Relaxed point defects in OsCa18O19 (R-3)

Each is one defect in a periodic cell, named by the atoms that it adds and removes. Nearby atoms may have rearranged, and its site needn't be the most stable one. Unless it was free, the lattice is the bulk crystal's, which may come from another functional.

Ca in place of one O atom (Ca37O37Os2, charge +3, atomic moments summing to 0.4 μB), loosely relaxed in r2SCAN:
76
Lattice="-7.3293 -4.2316 5.4929 0 8.4631 5.4929 -7.3293 4.2316 -5.4929" pbc="T T T"
Ca -5.344 4.443 -2.661
Ca -8.566 5.792 -2.66
Ca -8.098 2.293 -2.582
O -9.957 2.259 -1.377
O -4.252 2.918 -1.365
O -7.314 4.225 -1.404
O -7.704 7.545 -1.404
Ca -8.821 0.655 0.016
Ca -3.077 1.382 -0.026
Ca -11.617 2.12 -0.023
Ca -3.529 4.735 0.017
Ca -6.551 5.968 0.047
Ca -9.651 7.307 0.009
Ca -6.933 9.173 0.048
Ca -6.167 2.688 0.062
Ca -9.16 4.055 0.067
Os -7.685 11.85 0.459
O -7.704 -0.833 1.335
O -1.941 -0.26 1.396
O -10.84 0.51 1.358
O -4.988 1.094 1.391
O -8.074 2.517 1.413
O -2.287 3.129 1.372
O -11.182 3.833 1.384
O -5.452 4.441 1.423
O -8.422 5.737 1.431
O -2.677 6.475 1.392
O -11.569 7.119 1.353
O -5.745 7.773 1.391
O -8.859 9.022 1.383
O -6.168 11.112 1.401
Ca -9.674 -1.037 2.688
Ca -6.961 0.986 2.725
Ca -4.294 2.913 2.75
Os -7.317 4.231 2.749
Ca -4.654 6.199 2.749
Ca -10.755 8.885 2.699
Ca -3.898 -0.448 2.77
Ca -9.987 2.325 2.765
Ca -13.064 3.688 2.817
Ca -1.564 4.901 2.755
Ca -10.357 5.588 2.754
Ca -7.683 7.477 2.765
Ca -4.966 9.531 2.783
O -8.56 -2.499 4.03
O -12.597 8.761 4.035
O -8.933 0.788 4.092
O -3.11 1.301 4.124
O -11.978 2.041 4.109
O -6.211 2.704 4.077
O -9.193 4.066 4.07
O -3.455 4.642 4.117
O -6.562 5.935 4.082
O -9.625 7.38 4.132
O -3.809 8.003 4.141
O -5.861 -0.782 4.244
O -12.357 5.383 4.153
O -0.728 6.768 4.24
O -6.895 9.322 4.15
Ca -6.781 -2.904 5.125
Ca -5.435 4.422 5.424
Ca -8.478 5.803 5.429
Ca -7.906 -0.524 5.454
Ca -5.029 1.132 5.515
Ca -8.099 2.584 5.458
Ca -11.158 3.813 5.516
Ca -2.804 6.336 5.504
Ca -11.549 7.176 5.454
Ca -5.756 7.811 5.459
O -4.623 6.252 6.84
O -6.958 0.948 6.908
O -7.33 4.266 6.875
O -10.428 5.608 6.853
Ca -6.549 6.096 7.996
Ca -6.123 2.749 8.24
Ca -9.26 4.083 8.239

Ca in place of one O atom (Ca37O37Os2, charge +1, atomic moments summing to 1.3 μB), loosely relaxed in r2SCAN:
76
Lattice="-7.3293 -4.2316 5.4929 0 8.4631 5.4929 -7.3293 4.2316 -5.4929" pbc="T T T"
Ca -5.407 4.4 -2.717
Ca -8.554 5.732 -2.715
Ca -8.091 2.298 -2.58
O -9.963 2.261 -1.358
O -4.256 2.927 -1.362
O -7.708 7.523 -1.4
O -7.318 4.215 -1.326
Ca -8.822 0.656 0.007
Ca -3.053 1.365 -0.031
Ca -11.651 2.116 -0.026
Ca -3.533 4.728 0.006
Ca -6.554 5.991 0.034
Ca -9.641 7.327 -0.002
Ca -6.943 9.288 0.044
Ca -6.161 2.688 0.063
Ca -9.173 4.057 0.069
Os -7.642 11.973 0.675
O -7.7 -0.828 1.325
O -10.814 0.518 1.349
O -2.152 -0.21 1.388
O -5.025 1.114 1.393
O -8.08 2.518 1.418
O -2.31 3.144 1.365
O -11.175 3.835 1.383
O -5.454 4.446 1.427
O -8.422 5.736 1.435
O -2.688 6.474 1.374
O -11.573 7.117 1.36
O -5.747 7.756 1.382
O -8.861 8.997 1.404
O -6.002 10.988 1.394
Ca -9.689 -1.046 2.679
Ca -6.962 0.989 2.731
Ca -4.285 2.911 2.749
Ca -10.754 8.896 2.686
Ca -3.902 -0.439 2.756
Ca -9.998 2.314 2.765
Ca -13.09 3.663 2.809
Os -7.318 4.23 2.752
Ca -1.549 4.913 2.777
Ca -10.363 5.595 2.753
Ca -4.643 6.201 2.754
Ca -7.672 7.486 2.753
Ca -4.953 9.535 2.76
O -8.569 -2.448 3.978
O -12.551 8.793 3.988
O -8.927 0.788 4.1
O -3.109 1.314 4.136
O -11.975 2.03 4.101
O -6.211 2.714 4.085
O -9.193 4.06 4.07
O -3.467 4.641 4.121
O -12.325 5.364 4.12
O -6.562 5.934 4.083
O -9.611 7.376 4.129
O -3.827 8.002 4.115
O -5.857 -0.738 4.209
O -0.78 6.616 4.182
O -6.889 9.312 4.158
Ca -6.808 -2.959 5.121
Ca -5.41 4.434 5.439
Ca -8.481 5.798 5.438
Ca -11.582 7.176 5.45
Ca -7.895 -0.554 5.458
Ca -5.022 1.144 5.518
Ca -8.099 2.582 5.475
Ca -11.17 3.819 5.522
Ca -2.718 6.409 5.508
Ca -5.737 7.817 5.456
O -10.385 5.586 6.845
O -4.636 6.243 6.823
O -6.952 0.958 6.881
O -7.32 4.272 6.876
Ca -6.543 6.11 8.006
Ca -6.172 2.746 8.307
Ca -9.218 4.044 8.301

Ca in place of one O atom (Ca37O37Os2, charge -1, atomic moments summing to 0.5 μB), loosely relaxed in r2SCAN:
76
Lattice="-7.3293 -4.2316 5.4929 0 8.4631 5.4929 -7.3293 4.2316 -5.4929" pbc="T T T"
Os -7.417 4.005 -4.35
Ca -5.378 4.437 -2.6
Ca -8.538 5.79 -2.605
Ca -8.12 2.377 -2.514
O -10.056 2.248 -1.285
O -4.225 2.907 -1.283
O -7.687 7.6 -1.327
O -7.331 4.246 -1.119
Ca -8.864 0.685 0.022
Ca -2.972 1.355 0.024
Ca -11.993 1.95 -0.014
Ca -3.481 4.7 0.014
Ca -9.612 7.388 0.007
Ca -6.162 2.711 0.125
Ca -9.242 4.032 0.123
Ca -6.561 6.032 0.103
Ca -6.949 9.535 0.052
O -7.683 -0.825 1.309
O -2.735 6.483 1.304
O -11.532 7.112 1.31
O -10.774 0.533 1.369
O -5.034 1.123 1.424
O -2.357 3.151 1.379
O -11.224 3.809 1.415
O -5.745 7.827 1.41
O -8.814 9.099 1.396
O -8.086 2.528 1.475
O -5.446 4.472 1.479
O -8.435 5.77 1.473
O -2.139 -0.108 1.568
O -5.899 11.079 1.551
Ca -9.704 -1.044 2.668
Ca -1.544 4.864 2.699
Ca -10.721 8.942 2.669
Ca -3.889 -0.427 2.808
Ca -6.969 0.966 2.759
Ca -10.024 2.285 2.762
Ca -4.271 2.911 2.766
Ca -13.122 3.622 2.818
Os -7.319 4.253 2.78
Ca -10.353 5.601 2.761
Ca -4.624 6.217 2.77
Ca -7.658 7.553 2.76
Ca -4.95 9.583 2.81
O -0.794 6.578 3.83
O -8.603 -2.478 3.863
O -12.519 8.742 3.861
O -5.841 -0.684 4.12
O -8.899 0.705 4.121
O -6.204 2.733 4.09
O -9.202 4.048 4.077
O -3.44 4.68 4.125
O -12.344 5.408 4.093
O -6.544 5.978 4.083
O -9.598 7.391 4.114
O -3.776 8.017 4.119
O -3.12 1.354 4.201
O -11.967 2.061 4.153
O -6.891 9.34 4.193
Ca -7.783 -0.934 5.446
Ca -8.099 2.49 5.426
Ca -5.373 4.477 5.426
Ca -8.463 5.813 5.419
Ca -5.014 1.079 5.477
Ca -11.225 3.844 5.478
Ca -2.531 6.559 5.517
Ca -11.627 7.237 5.476
Ca -5.704 7.849 5.476
O -6.933 0.863 6.792
O -7.306 4.263 6.848
O -10.401 5.594 6.779
O -4.579 6.278 6.794
Ca -6.495 6.16 8.042
Ca -6.095 2.61 8.067
Ca -9.35 4.014 8.07
Ca -7.29 4.335 9.857

Ca in place of one O atom (Ca37O37Os2, charge -3, atomic moments summing to 1 μB), loosely relaxed in r2SCAN:
76
Lattice="-7.3293 -4.2316 5.4929 0 8.4631 5.4929 -7.3293 4.2316 -5.4929" pbc="T T T"
Ca -7.401 4.301 -4.335
Ca -8.132 2.301 -2.562
Ca -5.256 4.471 -2.576
Ca -8.604 5.936 -2.55
O -10.024 2.239 -1.264
O -4.237 2.898 -1.276
O -7.708 7.593 -1.27
Ca -3.046 1.303 0.022
Ca -3.369 4.684 0.009
Ca -6.915 9.509 0.01
Ca -8.921 0.652 0.068
Ca -12.058 1.983 0.051
Ca -9.272 4.016 0.138
Ca -9.618 7.4 0.058
Ca -6.141 2.702 0.153
Ca -6.506 6.017 0.157
O -5.159 4.487 1.272
O -11.489 7.133 1.332
O -7.737 -0.878 1.371
O -10.849 0.508 1.413
O -5.049 1.1 1.426
O -8.1 2.49 1.442
O -2.307 3.058 1.411
O -11.196 3.831 1.405
O -8.449 5.773 1.441
O -2.689 6.455 1.397
O -8.822 9.154 1.416
O -5.793 7.795 1.468
O -2.164 -0.235 1.599
O -13.844 1.988 1.588
O -6.107 11.039 1.763
Ca -9.684 -1.082 2.706
Os -7.332 4.231 2.748
Ca -1.569 4.871 2.712
Ca -10.755 8.934 2.723
Ca -3.933 -0.484 2.842
Ca -6.98 0.929 2.773
Ca -9.996 2.328 2.812
Ca -4.323 2.933 2.752
Ca -10.336 5.537 2.824
Ca -4.624 6.185 2.77
Ca -7.686 7.509 2.795
Ca -13.097 3.59 2.856
Ca -4.972 9.542 2.867
O -8.688 -2.438 4.049
O -0.978 6.468 4.007
O -12.465 8.855 3.999
O -8.867 0.717 4.094
O -6.209 2.705 4.089
O -3.481 4.638 4.137
O -12.254 5.279 4.122
O -6.572 5.964 4.089
O -9.63 7.371 4.133
O -5.834 -0.64 4.157
O -3.128 1.37 4.207
O -11.933 2.012 4.194
O -3.869 7.978 4.185
O -6.966 9.304 4.245
O -9.462 4 4.292
Ca -8.13 2.512 5.433
Ca -5.425 4.469 5.438
Ca -7.719 -0.95 5.487
Ca -5.026 1.102 5.49
Ca -8.519 5.754 5.461
Ca -2.654 6.519 5.528
Ca -11.718 7.157 5.48
Ca -11.228 3.799 5.604
Ca -5.794 7.766 5.552
O -7.322 4.239 6.714
O -6.981 0.851 6.8
O -10.447 5.594 6.893
O -4.645 6.223 6.853
Ca -6.05 2.52 8
Ca -9.205 4.028 8.286
Ca -6.618 5.959 8.276
Os -6.959 3.747 9.936

Os in place of one O atom (Ca36O37Os3, charge +2), loosely relaxed in r2SCAN:
76
Lattice="-7.3293 -4.2316 5.4929 0 8.4631 5.4929 -7.3293 4.2316 -5.4929" pbc="T T T"
Ca -8.062 2.463 -2.765
Ca -5.267 4.299 -2.6
Ca -8.693 5.761 -2.598
O -9.959 2.238 -1.453
O -7.722 7.578 -1.396
O -4.17 2.821 -1.343
O -7.331 4.201 -1.334
Ca -11.754 2.037 -0.145
Os -14.624 0.065 0.045
Ca -8.82 0.66 -0.022
Ca -3.05 1.315 0.013
Ca -3.503 4.687 0.024
Ca -6.578 5.986 0.022
Ca -9.672 7.348 0.021
Ca -6.954 9.354 0.031
Ca -6.184 2.668 0.062
Ca -9.206 4.012 0.074
O -1.777 -0.257 1.227
O -6.269 11.229 1.226
Os -13.941 1.646 1.272
O -7.703 -0.901 1.368
O -10.731 0.425 1.354
O -4.991 1.091 1.368
O -8.081 2.508 1.412
O -2.385 3.139 1.383
O -11.236 3.774 1.376
O -5.483 4.45 1.41
O -8.45 5.753 1.407
O -2.698 6.448 1.374
O -11.587 7.124 1.382
O -5.773 7.81 1.358
O -8.867 9.113 1.358
Ca -9.618 -1.12 2.691
Ca -3.894 -0.445 2.729
Ca -6.95 0.96 2.716
Ca -10.016 2.256 2.722
Os -7.344 4.236 2.74
Ca -1.569 4.853 2.711
Ca -10.342 5.573 2.746
Ca -4.679 6.192 2.745
Ca -7.698 7.519 2.742
Ca -10.764 8.891 2.696
Ca -4.342 2.924 2.754
Ca -4.986 9.512 2.772
Ca -13.034 3.753 2.906
O -5.791 -0.635 4.063
O -8.942 0.706 4.067
O -11.983 2.013 4.103
O -6.244 2.727 4.077
O -9.215 4.027 4.067
O -3.455 4.668 4.119
O -6.588 5.949 4.069
O -9.651 7.377 4.111
O -3.853 7.985 4.115
O -6.907 9.349 4.103
O -8.4 -2.848 4.196
O -3.17 1.314 4.175
O -12.321 5.396 4.157
O -12.899 8.64 4.197
O -0.67 6.89 4.284
Ca -7.84 -0.729 5.351
Ca -8.113 2.513 5.432
Ca -5.438 4.447 5.448
Ca -8.47 5.775 5.442
Ca -5.053 1.095 5.501
Ca -11.16 3.793 5.52
Ca -2.707 6.438 5.481
Ca -11.578 7.157 5.495
Ca -5.779 7.777 5.49
O -6.965 0.872 6.886
O -7.339 4.228 6.866
O -10.416 5.569 6.878
O -4.617 6.223 6.875
Ca -6.176 2.706 8.223
Ca -9.262 3.988 8.23
Ca -6.56 6.011 8.246

Os in place of one O atom (Ca36O37Os3, charge -2), loosely relaxed in r2SCAN:
76
Lattice="-7.3293 -4.2316 5.4929 0 8.4631 5.4929 -7.3293 4.2316 -5.4929" pbc="T T T"
Ca -8.034 2.516 -2.81
Ca -5.294 4.385 -2.639
Ca -8.606 5.784 -2.631
O -9.934 2.246 -1.434
O -4.178 2.823 -1.328
O -7.319 4.165 -1.267
O -7.784 7.579 -1.263
Ca -11.809 2.059 -0.075
Ca -8.827 0.676 -0.025
Ca -2.978 1.301 0.018
Ca -3.485 4.68 0.017
Ca -6.569 6.004 0.007
Ca -9.677 7.357 0.028
Ca -6.959 9.399 -0.023
Ca -6.158 2.67 0.05
Ca -9.198 4.028 0.063
O -1.907 -0.275 1.324
Os -13.908 1.743 1.329
O -6.163 11.111 1.342
O -7.69 -0.891 1.357
O -10.654 0.412 1.357
O -5.008 1.093 1.366
O -8.07 2.517 1.424
O -2.468 3.134 1.38
O -11.103 3.866 1.365
O -5.487 4.449 1.427
O -8.442 5.766 1.43
O -2.726 6.455 1.361
O -11.592 7.138 1.38
O -5.776 7.796 1.382
O -8.874 9.116 1.388
Ca -9.614 -1.135 2.719
Ca -3.85 -0.444 2.725
Ca -6.957 0.949 2.729
Ca -10.043 2.271 2.722
Ca -13.134 3.555 2.745
Ca -1.544 4.816 2.701
Ca -4.664 6.197 2.744
Ca -7.698 7.543 2.737
Ca -10.791 8.915 2.73
Ca -4.329 2.906 2.762
Os -7.342 4.248 2.751
Ca -10.391 5.575 2.758
Ca -4.989 9.554 2.753
O -5.764 -0.584 4.003
O -0.835 6.534 4.016
O -8.475 -2.74 4.099
O -8.931 0.728 4.06
O -6.249 2.736 4.077
O -9.214 4.048 4.069
O -3.509 4.651 4.127
O -12.326 5.364 4.13
O -6.587 5.965 4.079
O -9.629 7.378 4.115
O -3.866 7.983 4.114
O -12.744 8.666 4.099
O -6.901 9.338 4.123
O -3.172 1.332 4.181
O -11.904 2.012 4.215
Ca -7.784 -0.763 5.406
Ca -8.125 2.515 5.445
Os -0.027 8.367 5.416
Ca -5.057 1.08 5.528
Ca -11.197 3.806 5.495
Ca -5.442 4.449 5.472
Ca -8.483 5.788 5.461
Ca -2.645 6.454 5.464
Ca -11.635 7.194 5.502
Ca -5.762 7.779 5.503
O -6.994 1.013 6.818
O -7.345 4.26 6.852
O -10.407 5.565 6.862
O -4.625 6.222 6.858
Ca -6.218 2.681 8.279
Ca -9.227 3.962 8.274
Ca -6.56 5.99 8.319

Os in place of one O atom (Ca36O37Os3, charge +1, atomic moments summing to 0.8 μB), loosely relaxed in r2SCAN:
76
Lattice="-7.3293 -4.2316 5.4929 0 8.4631 5.4929 -7.3293 4.2316 -5.4929" pbc="T T T"
Ca -8.051 2.476 -2.774
Ca -5.269 4.323 -2.598
Ca -8.679 5.765 -2.608
O -9.955 2.237 -1.453
O -7.727 7.569 -1.379
O -4.174 2.826 -1.33
O -7.338 4.19 -1.302
Ca -11.757 2.034 -0.142
Os -14.641 0.025 0.015
Ca -8.824 0.66 -0.021
Ca -3.03 1.319 0.011
Ca -3.494 4.69 0.03
Ca -6.572 5.99 0.021
Ca -9.671 7.345 0.017
Ca -6.955 9.368 0.021
Ca -6.178 2.669 0.057
Ca -9.207 4.012 0.071
O -1.804 -0.279 1.228
Os -13.93 1.662 1.276
O -6.222 11.178 1.282
O -7.699 -0.894 1.364
O -10.701 0.424 1.356
O -4.996 1.095 1.367
O -8.078 2.512 1.419
O -2.405 3.149 1.393
O -11.221 3.781 1.374
O -5.486 4.449 1.418
O -8.452 5.752 1.414
O -2.705 6.454 1.375
O -11.579 7.128 1.378
O -5.778 7.806 1.369
O -8.872 9.106 1.361
Ca -9.616 -1.126 2.703
Ca -3.884 -0.445 2.72
Ca -6.951 0.955 2.721
Ca -10.021 2.259 2.73
Os -7.344 4.239 2.742
Ca -1.555 4.87 2.723
Ca -4.676 6.198 2.744
Ca -7.698 7.527 2.74
Ca -10.769 8.894 2.7
Ca -4.332 2.923 2.752
Ca -10.355 5.569 2.751
Ca -4.993 9.534 2.767
Ca -13.049 3.72 2.886
O -5.771 -0.616 4.038
O -8.935 0.717 4.067
O -6.244 2.734 4.072
O -9.208 4.035 4.068
O -3.473 4.662 4.122
O -12.32 5.382 4.149
O -6.59 5.951 4.07
O -9.648 7.372 4.108
O -3.863 7.988 4.114
O -6.911 9.343 4.112
O -8.435 -2.79 4.156
O -3.166 1.314 4.174
O -11.947 2.021 4.159
O -0.727 6.761 4.186
O -12.882 8.627 4.167
Ca -7.826 -0.727 5.368
Ca -8.112 2.513 5.439
Ca -5.054 1.093 5.503
Ca -11.167 3.793 5.519
Ca -5.442 4.448 5.455
Ca -8.474 5.782 5.453
Ca -2.704 6.432 5.468
Ca -11.594 7.167 5.504
Ca -5.777 7.779 5.493
O -6.972 0.932 6.87
O -7.34 4.242 6.857
O -10.415 5.568 6.873
O -4.619 6.221 6.87
Ca -6.187 2.692 8.218
Ca -9.255 3.985 8.241
Ca -6.567 6.011 8.264

Os in place of one O atom (Ca36O37Os3, charge -1, atomic moments summing to 0.9 μB), loosely relaxed in r2SCAN:
76
Lattice="-7.3293 -4.2316 5.4929 0 8.4631 5.4929 -7.3293 4.2316 -5.4929" pbc="T T T"
Ca -8.047 2.509 -2.799
Ca -5.283 4.365 -2.636
Ca -8.628 5.792 -2.623
O -9.938 2.246 -1.433
O -4.178 2.827 -1.341
O -7.315 4.179 -1.281
O -7.771 7.582 -1.28
Ca -11.787 2.054 -0.081
Ca -8.824 0.67 -0.022
Ca -2.997 1.308 0.018
Ca -3.496 4.687 0.02
Ca -6.574 5.998 0.022
Ca -9.675 7.359 0.03
Ca -6.959 9.369 -0.012
Ca -6.165 2.671 0.052
Ca -9.195 4.027 0.066
O -1.893 -0.266 1.314
Os -13.929 1.708 1.296
O -6.201 11.134 1.296
O -7.69 -0.896 1.364
O -10.664 0.407 1.362
O -5.005 1.096 1.366
O -8.069 2.516 1.423
O -2.457 3.152 1.378
O -11.119 3.859 1.368
O -5.487 4.452 1.424
O -8.442 5.763 1.43
O -2.72 6.453 1.358
O -11.588 7.137 1.382
O -5.775 7.799 1.377
O -8.874 9.118 1.383
Ca -9.611 -1.139 2.711
Ca -3.857 -0.441 2.724
Ca -6.949 0.951 2.727
Ca -10.026 2.267 2.723
Ca -1.549 4.84 2.719
Ca -4.671 6.196 2.747
Ca -7.7 7.541 2.742
Ca -10.788 8.912 2.728
Ca -4.33 2.917 2.759
Ca -13.106 3.604 2.782
Os -7.341 4.245 2.751
Ca -10.376 5.572 2.757
Ca -4.996 9.547 2.754
O -5.769 -0.59 4.023
O -8.46 -2.787 4.117
O -8.933 0.718 4.066
O -6.246 2.735 4.079
O -9.211 4.038 4.074
O -3.498 4.658 4.128
O -12.33 5.354 4.126
O -6.588 5.962 4.079
O -0.807 6.59 4.055
O -9.633 7.376 4.118
O -3.868 7.987 4.11
O -12.761 8.661 4.114
O -6.903 9.344 4.118
O -3.167 1.333 4.177
O -11.936 2.016 4.177
Ca -7.807 -0.747 5.395
Ca -8.114 2.512 5.444
Os -0.015 8.398 5.443
Ca -5.043 1.096 5.516
Ca -11.188 3.8 5.498
Ca -5.44 4.453 5.471
Ca -8.477 5.784 5.459
Ca -2.661 6.455 5.469
Ca -11.623 7.183 5.495
Ca -5.766 7.78 5.502
O -6.977 0.958 6.835
O -7.344 4.246 6.857
O -10.414 5.564 6.863
O -4.624 6.224 6.864
Ca -9.249 3.964 8.249
Ca -6.204 2.686 8.265
Ca -6.555 5.994 8.307

Os in place of one O atom (Ca36O37Os3, charge -3, atomic moments summing to 1 μB), loosely relaxed in r2SCAN:
76
Lattice="-7.3293 -4.2316 5.4929 0 8.4631 5.4929 -7.3293 4.2316 -5.4929" pbc="T T T"
Ca -7.996 2.51 -2.828
Ca -5.327 4.371 -2.647
Ca -8.597 5.784 -2.628
O -9.943 2.252 -1.438
O -4.197 2.856 -1.297
O -7.33 4.166 -1.25
O -7.772 7.571 -1.261
Ca -11.837 2.059 -0.079
Ca -8.833 0.686 -0.05
Ca -2.917 1.332 -0.004
Ca -6.15 2.666 0.043
Ca -3.488 4.689 0.013
Ca -6.563 6.004 0.011
Ca -9.663 7.356 0.027
Ca -6.928 9.415 0.017
Ca -9.208 4.025 0.054
O -7.696 -0.852 1.329
O -1.922 -0.287 1.332
O -10.677 0.466 1.311
Os -13.965 1.682 1.263
O -5.007 1.103 1.372
O -8.075 2.527 1.423
O -2.474 3.165 1.397
O -11.113 3.866 1.364
O -5.486 4.446 1.435
O -8.445 5.761 1.432
O -2.719 6.457 1.368
O -11.579 7.13 1.374
O -5.758 7.745 1.402
O -8.865 9.094 1.399
O -5.984 10.914 1.566
Ca -9.67 -1.069 2.659
Ca -3.845 -0.444 2.709
Ca -6.965 0.958 2.725
Ca -10.052 2.285 2.722
Ca -13.164 3.508 2.711
Ca -1.522 4.834 2.714
Ca -7.683 7.539 2.745
Ca -10.799 8.911 2.732
Ca -4.322 2.903 2.76
Os -7.342 4.25 2.753
Ca -10.403 5.579 2.764
Ca -4.639 6.183 2.758
Ca -4.93 9.499 2.818
O -8.624 -2.477 3.921
O -5.762 -0.566 3.988
O -0.824 6.511 4.011
O -8.94 0.772 4.056
O -6.245 2.741 4.08
O -9.214 4.056 4.069
O -3.503 4.633 4.135
O -12.328 5.341 4.12
O -6.576 5.957 4.088
O -9.633 7.376 4.11
O -12.746 8.658 4.068
O -3.165 1.331 4.176
O -11.909 2.015 4.21
O -3.837 7.949 4.15
O -6.895 9.309 4.156
Ca -7.799 -0.754 5.374
Os -0.073 8.298 5.362
Ca -5.052 1.081 5.521
Ca -8.127 2.522 5.455
Ca -11.199 3.806 5.51
Ca -5.433 4.449 5.491
Ca -8.49 5.801 5.471
Ca -2.617 6.45 5.468
Ca -11.699 7.183 5.524
Ca -5.752 7.774 5.528
O -6.989 1.008 6.805
O -7.339 4.263 6.841
O -10.392 5.556 6.836
O -4.627 6.217 6.869
Ca -6.222 2.674 8.281
Ca -9.192 4.007 8.303
Ca -6.613 5.997 8.339
